Relaxed surfaces of BeTeB7As7 (Pmm2)

Miller indices refer to the conventional cell with roughly a = 3.4 Å, b = 3.4 Å, c = 19.7 Å. A slab's termination, or an adsorbate's site, needn't be the most stable one. Unless it was free, the lattice is the bulk crystal's, which may come from another functional.

A (001) slab (14 As, 14 B, 2 Be and 2 Te atoms), relaxed in r2SCAN with the first 18 atoms held:
32
Lattice="4.8749 0 0 0.026 4.8748 0 0 0 33.949" pbc="T T F"
As 3.663 1.219 12.1
As 1.238 3.656 12.1
B 2.437 0 13.282
B 0.013 2.437 13.282
As 1.225 1.219 14.471
As 3.676 3.656 14.471
B 0 0 15.653
B 2.45 2.437 15.653
As 3.663 1.219 16.842
As 1.238 3.656 16.842
B 2.437 0 18.024
B 0.013 2.437 18.024
As 1.225 1.219 19.213
As 3.676 3.656 19.213
B 0 0 20.395
B 2.45 2.437 20.395
As 3.663 1.219 21.584
As 1.238 3.656 21.584
Te 3.663 1.219 6.759
B 3.03 0.589 8.781
B 4.295 1.848 8.781
As 1.225 1.219 9.689
As 3.676 3.656 9.689
B 2.398 2.49 10.896
B 0.078 4.822 10.896
B 2.444 0.007 22.783
B 4.881 2.431 22.783
As 1.225 1.219 23.964
As 3.676 3.656 23.964
Be 2.201 2.689 25.308
Be 0.276 4.624 25.308
Te 1.238 3.656 27.138
